Relaxed surfaces of Zr5CuPb3 (P63/mcm)

Miller indices refer to the conventional cell with roughly a = 8.7 Å, c = 6.0 Å. A slab's termination, or an adsorbate's site, needn't be the most stable one. Unless it was free, the lattice is the bulk crystal's, which may come from another functional.

A (10-10) slab (4 Cu, 12 Pb and 20 Zr atoms), relaxed in r2SCAN:
36
Lattice="5.9308 0 0 0 8.7494 0 0 0 28.4465" pbc="T T F"
Pb 1.483 2.616 7.4
Pb 4.448 6.133 7.4
Zr 0 0 8.022
Zr 2.965 0 8.022
Zr 4.448 3.259 8.402
Zr 1.483 5.49 8.402
Cu 0 4.375 10.303
Cu 2.965 4.375 10.303
Pb 4.448 1.053 10.464
Zr 1.483 2.123 10.487
Zr 4.448 6.626 10.487
Pb 1.483 7.696 10.464
Zr 4.448 3.319 12.37
Zr 1.483 5.43 12.37
Zr 0 0 12.96
Zr 2.965 0 12.96
Pb 1.483 2.658 13.399
Pb 4.448 6.092 13.399
Pb 4.448 1.717 15.047
Pb 1.483 7.032 15.047
Zr 0 4.375 15.486
Zr 2.965 4.375 15.486
Zr 1.483 1.055 16.076
Zr 4.448 7.694 16.076
Zr 4.448 2.251 17.96
Pb 1.483 3.321 17.983
Pb 4.448 5.428 17.983
Zr 1.483 6.498 17.96
Cu 0 0 18.144
Cu 2.965 0 18.144
Zr 1.483 1.115 20.045
Zr 4.448 7.634 20.045
Zr 0 4.375 20.424
Zr 2.965 4.375 20.424
Pb 4.448 1.759 21.046
Pb 1.483 6.991 21.046

A (0001) slab (8 Cu, 24 Pb and 40 Zr atoms), relaxed in r2SCAN:
72
Lattice="8.7494 0 0 0 15.1544 0 0 0 26.8616" pbc="T T F"
Zr 4.375 2.534 7.766
Cu 4.375 7.578 7.791
Zr -0.001 10.093 7.774
Pb 1.617 2.978 8.704
Pb 1.763 12.264 8.717
Pb 5.319 15.074 8.739
Pb 6.171 4.654 8.777
Pb 0.992 7.481 8.756
Pb 6.012 10.59 8.787
Zr 2.184 0.038 9.202
Zr 7.611 1.87 9.208
Zr 3.297 5.569 9.17
Zr 6.652 7.632 9.175
Zr 3.203 9.533 9.17
Zr 7.675 13.249 9.208
Zr 0.023 5.028 10.326
Zr 4.351 12.653 10.331
Cu 4.38 7.577 10.426
Cu 8.742 0.002 10.539
Zr 4.361 2.515 10.477
Zr 0.014 10.112 10.477
Zr 6.428 0.008 11.933
Zr 1.144 2.018 11.907
Zr 5.5 5.653 11.939
Zr 2.156 7.598 11.925
Zr 5.525 9.478 11.948
Zr 1.12 13.134 11.917
Pb 7.059 2.98 11.961
Pb 2.66 4.664 11.974
Pb 7.826 7.533 11.954
Pb 2.727 10.537 11.971
Pb 6.991 12.207 11.958
Pb 3.36 15.121 11.977
Cu -0.001 0.007 13.264
Zr 4.366 2.531 13.381
Zr 0.007 10.097 13.377
Zr 0.008 5.046 13.481
Zr 4.368 12.635 13.485
Cu 4.375 7.571 13.597
Pb 5.298 0.044 14.907
Zr 7.624 1.924 14.923
Pb 1.714 2.913 14.888
Pb 6.065 4.598 14.9
Pb 1.015 7.611 14.884
Zr 6.696 7.569 14.929
Zr 3.255 9.598 14.945
Pb 6.133 10.524 14.904
Pb 1.648 12.195 14.891
Zr 7.599 13.254 14.914
Zr 2.218 15.134 14.937
Zr 3.231 5.56 14.955
Cu 4.382 7.575 16.323
Cu 8.745 0.001 16.435
Zr 0.014 5.062 16.385
Zr 4.361 12.62 16.384
Zr 4.352 2.549 16.536
Zr 0.024 10.079 16.531
Zr 1.077 2.008 17.691
Zr 5.513 5.707 17.654
Zr 2.191 7.539 17.66
Zr 5.449 9.483 17.654
Zr 1.172 13.199 17.692
Zr 6.472 15.1 17.686
Pb 3.383 0.097 18.105
Pb 6.953 2.923 18.085
Pb 7.805 7.657 18.122
Pb 2.612 10.468 18.145
Pb 7.112 12.141 18.075
Pb 2.758 4.599 18.157
Cu 0 -0.001 19.07
Zr -0.001 5.044 19.096
Zr 4.375 12.639 19.088

A (11-20) slab (6 Cu, 18 Pb and 30 Zr atoms), relaxed in r2SCAN:
54
Lattice="5.9308 0 0 0 15.1544 0 0 0 28.2395" pbc="T T F"
Zr 4.448 0 7.889
Pb 4.448 3.006 7.87
Pb 4.448 12.148 7.87
Zr 1.483 2.174 8.684
Pb 4.448 7.577 8.735
Zr 1.483 12.981 8.684
Cu 0.275 0 9.634
Cu 2.69 0 9.634
Zr 3.025 4.951 9.753
Zr 5.871 4.951 9.753
Zr 3.025 10.204 9.753
Zr 5.871 10.204 9.753
Pb 1.483 7.577 10.5
Zr 4.448 1.864 10.795
Zr 4.448 13.29 10.795
Pb 1.483 2.935 11.49
Pb 1.483 12.219 11.49
Zr 4.448 7.577 11.888
Zr 1.483 0 12.07
Pb 4.448 4.629 12.469
Pb 4.448 10.526 12.469
Zr 1.483 5.694 12.921
Zr 1.483 9.461 12.921
Pb 4.448 0 13.1
Zr 0 2.502 14.12
Zr 2.965 2.502 14.12
Cu 0 7.577 14.12
Cu 2.965 7.577 14.12
Zr 0 12.653 14.12
Zr 2.965 12.653 14.12
Pb 1.483 0 15.139
Zr 4.448 5.694 15.319
Zr 4.448 9.461 15.319
Pb 1.483 4.629 15.771
Pb 1.483 10.526 15.771
Zr 4.448 0 16.169
Zr 1.483 7.577 16.352
Pb 4.448 2.935 16.75
Pb 4.448 12.219 16.75
Zr 1.483 1.864 17.444
Zr 1.483 13.29 17.444
Pb 4.448 7.577 17.74
Zr 0.059 4.951 18.487
Zr 2.906 4.951 18.487
Zr 0.059 10.204 18.487
Zr 2.906 10.204 18.487
Cu 3.241 0 18.606
Cu 5.656 0 18.606
Pb 1.483 7.577 19.505
Zr 4.448 2.174 19.556
Zr 4.448 12.981 19.556
Zr 1.483 0 20.351
Pb 1.483 3.006 20.369
Pb 1.483 12.148 20.369

A (11-22) slab (10 Cu, 30 Pb and 50 Zr atoms), relaxed in r2SCAN with the first 24 atoms held:
90
Lattice="10.5701 0 0 0 15.1544 0 0 0 26.1665" pbc="T T F"
Zr 1.468 5.633 11.226
Zr 1.468 9.521 11.226
Pb 6.64 7.577 11.303
Pb 10.292 0 12.409
Zr 4.894 1.944 12.486
Zr 4.894 13.21 12.486
Pb 9.706 4.643 12.807
Pb 9.706 10.512 12.807
Cu 6.655 0 13.083
Zr 1.37 2.526 13.083
Zr 6.655 5.051 13.083
Cu 1.37 7.577 13.083
Zr 4.061 7.577 13.051
Zr 9.25 7.577 13.116
Zr 6.655 10.103 13.083
Zr 1.37 12.629 13.083
Pb 3.605 4.643 13.36
Pb 3.605 10.512 13.36
Zr 8.417 1.944 13.681
Zr 8.417 13.21 13.681
Pb 3.019 0 13.757
Zr 1.273 5.633 14.94
Pb 6.671 7.577 14.864
Zr 1.273 9.521 14.94
Pb 6.631 0 7.667
Pb 6.34 4.763 7.695
Pb 6.34 10.391 7.695
Zr 1.799 1.933 7.902
Zr 1.799 13.222 7.902
Cu 8.564 7.577 8.05
Cu 3.731 0 8.177
Zr 8.412 2.55 8.204
Pb 0.257 4.589 8.184
Zr 3.302 4.972 8.244
Zr 3.302 10.183 8.244
Pb 0.257 10.565 8.184
Zr 8.412 12.605 8.204
Zr 5.848 7.577 8.407
Zr 0.725 7.577 8.487
Pb 10.191 0 8.599
Zr 5.029 2.245 8.855
Zr 5.029 12.909 8.855
Zr 8.543 5.652 9.883
Pb 3.322 7.577 9.907
Zr 8.543 9.503 9.883
Cu 5.118 0 10.428
Zr 2.322 0 10.548
Pb 2.732 2.993 10.502
Pb 2.732 12.161 10.502
Zr 10.267 2.499 10.553
Zr 5.002 5.063 10.643
Zr 5.002 10.091 10.643
Zr 10.267 12.655 10.553
Zr 7.766 0 10.67
Cu 10.275 7.577 10.77
Pb 7.241 2.968 10.937
Pb 7.241 12.187 10.937
Pb 6.07 2.968 15.229
Pb 6.07 12.187 15.229
Cu 3.036 7.577 15.396
Zr 5.545 0 15.497
Zr 8.309 5.063 15.523
Zr 8.309 10.091 15.523
Zr 0.418 0 15.618
Zr 3.044 2.499 15.614
Zr 3.044 12.655 15.614
Cu 8.193 0 15.738
Pb 0.009 2.993 15.664
Pb 0.009 12.161 15.664
Zr 4.768 5.652 16.284
Pb 9.989 7.577 16.26
Zr 4.768 9.503 16.284
Zr 8.282 2.245 17.312
Zr 8.282 12.909 17.312
Pb 3.12 0 17.568
Zr 2.016 7.577 17.679
Zr 7.463 7.577 17.76
Zr 10.009 4.972 17.923
Zr 10.009 10.183 17.923
Cu 9.58 0 17.989
Zr 4.899 2.55 17.962
Pb 2.483 4.589 17.983
Pb 2.483 10.565 17.983
Zr 4.899 12.605 17.962
Cu 4.747 7.577 18.117
Zr 0.942 1.933 18.264
Zr 0.942 13.222 18.264
Pb 6.68 0 18.499
Pb 6.971 4.763 18.471
Pb 6.971 10.391 18.471

A (10-10) slab (4 Cu, 12 Pb and 20 Zr atoms), relaxed in RPBE:
36
Lattice="5.9929 0 0 0 8.8566 0 0 0 28.5987" pbc="T T F"
Pb 1.498 2.653 7.374
Pb 4.495 6.203 7.374
Zr 0 0 8.041
Zr 2.996 0 8.041
Zr 4.495 3.282 8.396
Zr 1.498 5.575 8.396
Cu 0 4.428 10.331
Cu 2.996 4.428 10.331
Pb 4.495 1.074 10.504
Zr 1.498 2.127 10.509
Zr 4.495 6.729 10.509
Pb 1.498 7.783 10.504
Zr 4.495 3.357 12.44
Zr 1.498 5.499 12.44
Zr 0 0 13.026
Zr 2.996 0 13.026
Pb 1.498 2.689 13.459
Pb 4.495 6.167 13.459
Pb 4.495 1.739 15.14
Pb 1.498 7.118 15.14
Zr 0 4.428 15.572
Zr 2.996 4.428 15.572
Zr 1.498 1.071 16.159
Zr 4.495 7.786 16.159
Zr 4.495 2.301 18.09
Pb 1.498 3.354 18.095
Pb 4.495 5.502 18.095
Zr 1.498 6.556 18.09
Cu 0 0 18.267
Cu 2.996 0 18.267
Zr 1.498 1.146 20.203
Zr 4.495 7.71 20.203
Zr 0 4.428 20.558
Zr 2.996 4.428 20.558
Pb 4.495 1.775 21.225
Pb 1.498 7.082 21.225

A (10-10) slab with CO added as an adsorbate (1 C, 8 Cu, 1 O, 24 Pb and 40 Zr atoms), relaxed in RPBE with the first 36 atoms held:
74
Lattice="5.9929 8.8566 0 -5.9929 8.8566 0 0 0 28.5987" pbc="T T F"
Pb 1.498 2.653 6.124
Pb -1.498 6.203 6.124
Pb 1.498 11.51 6.124
Pb -1.498 15.06 6.124
Zr 0 0 6.791
Zr -2.996 8.857 6.791
Zr 0 8.857 6.791
Zr 2.996 8.857 6.791
Zr -1.498 3.282 7.146
Zr 1.498 5.575 7.146
Zr -1.498 12.139 7.146
Zr 1.498 14.431 7.146
Cu -2.996 4.428 9.081
Cu 0 4.428 9.081
Cu 2.996 4.428 9.081
Cu 0 13.285 9.081
Zr -1.498 6.729 9.259
Zr 4.495 6.729 9.259
Pb -4.495 7.783 9.254
Pb 1.498 7.783 9.254
Pb -1.498 9.931 9.254
Pb 4.495 9.931 9.254
Zr -4.495 10.984 9.259
Zr 1.498 10.984 9.259
Zr -1.498 3.357 11.19
Zr 1.498 5.499 11.19
Zr -1.498 12.214 11.19
Zr 1.498 14.356 11.19
Zr 0 0 11.776
Zr -2.996 8.857 11.776
Zr 0 8.857 11.776
Zr 2.996 8.857 11.776
Pb 1.498 2.689 12.209
Pb -1.498 6.167 12.209
Pb 1.498 11.546 12.209
Pb -1.498 15.024 12.209
Pb -4.494 7.11 13.885
Pb 1.498 7.12 13.865
Pb -1.489 10.586 13.874
Pb 4.486 10.585 13.872
Zr -2.99 4.431 14.311
Zr 0.007 4.42 14.314
Zr 2.989 4.42 14.313
Zr -0.006 13.288 14.31
Zr -4.497 9.92 14.876
Zr 1.5 9.918 14.943
Zr -1.501 7.792 14.966
Zr 4.5 7.79 14.967
Zr -1.543 2.282 16.791
Pb -1.49 5.446 16.845
Zr 1.502 6.474 16.758
Zr -1.453 11.129 16.798
Pb 1.497 12.265 16.796
Pb -1.507 14.294 16.842
Zr 1.495 15.411 16.837
Pb 1.499 3.305 16.85
Cu 0.057 8.799 17.119
Cu 2.954 8.805 17.126
Cu -5.939 8.901 17.09
Cu -3.063 8.899 17.086
Zr -1.546 7.604 18.962
Zr 4.544 7.586 18.965
Zr 1.493 10.213 18.953
Zr -4.493 10.137 19.246
Zr 0.021 13.298 19.306
Zr 2.977 13.292 19.304
Zr 0.059 4.408 19.379
Zr 2.934 4.412 19.381
Pb 1.496 7.262 19.807
Pb -1.423 10.569 19.888
Pb 4.417 10.555 19.876
Pb -4.49 7.087 20.009
C 1.497 2.881 20.552
O 1.495 4.039 21.161

A (10-10) slab (8 Cu, 24 Pb and 40 Zr atoms), relaxed in RPBE with the first 36 atoms held:
72
Lattice="5.9929 8.8566 0 -5.9929 8.8566 0 0 0 28.5987" pbc="T T F"
Pb 1.498 2.653 6.124
Pb -1.498 6.203 6.124
Pb 1.498 11.51 6.124
Pb -1.498 15.06 6.124
Zr 0 0 6.791
Zr -2.996 8.857 6.791
Zr 0 8.857 6.791
Zr 2.996 8.857 6.791
Zr -1.498 3.282 7.146
Zr 1.498 5.575 7.146
Zr -1.498 12.139 7.146
Zr 1.498 14.431 7.146
Cu -2.996 4.428 9.081
Cu 0 4.428 9.081
Cu 2.996 4.428 9.081
Cu 0 13.285 9.081
Zr -1.498 6.729 9.259
Zr 4.495 6.729 9.259
Pb -4.495 7.783 9.254
Pb 1.498 7.783 9.254
Pb -1.498 9.931 9.254
Pb 4.495 9.931 9.254
Zr -4.495 10.984 9.259
Zr 1.498 10.984 9.259
Zr -1.498 3.357 11.19
Zr 1.498 5.499 11.19
Zr -1.498 12.214 11.19
Zr 1.498 14.356 11.19
Zr 0 0 11.776
Zr -2.996 8.857 11.776
Zr 0 8.857 11.776
Zr 2.996 8.857 11.776
Pb 1.498 2.689 12.209
Pb -1.498 6.167 12.209
Pb 1.498 11.546 12.209
Pb -1.498 15.024 12.209
Pb -4.495 7.116 13.891
Pb 1.498 7.118 13.889
Pb -1.498 10.598 13.891
Pb 4.495 10.598 13.89
Zr -2.997 4.43 14.32
Zr 0.001 4.43 14.32
Zr 2.996 4.43 14.32
Zr 0 13.286 14.32
Zr -1.497 7.787 14.908
Zr 4.493 7.786 14.909
Zr -4.496 9.925 14.91
Zr 1.499 9.929 14.915
Zr -1.503 2.304 16.84
Pb 1.498 3.354 16.84
Pb -1.499 5.503 16.842
Zr 1.5 6.549 16.839
Zr -1.493 11.158 16.843
Pb 1.498 12.223 16.841
Pb -1.498 14.357 16.842
Zr 1.497 15.419 16.845
Cu 0.006 8.847 17.021
Cu 2.995 8.849 17.022
Cu -2.99 8.855 17.015
Cu 5.982 8.857 17.016
Zr -4.493 10 18.946
Zr 1.496 10.022 18.946
Zr -1.504 7.712 18.953
Zr 4.5 7.706 18.954
Zr -2.988 4.426 19.306
Zr 0.003 4.435 19.301
Zr 2.992 4.438 19.302
Zr -0.006 13.285 19.307
Pb -4.493 7.073 19.981
Pb 1.497 7.094 19.977
Pb -1.503 10.638 19.972
Pb 4.499 10.633 19.97
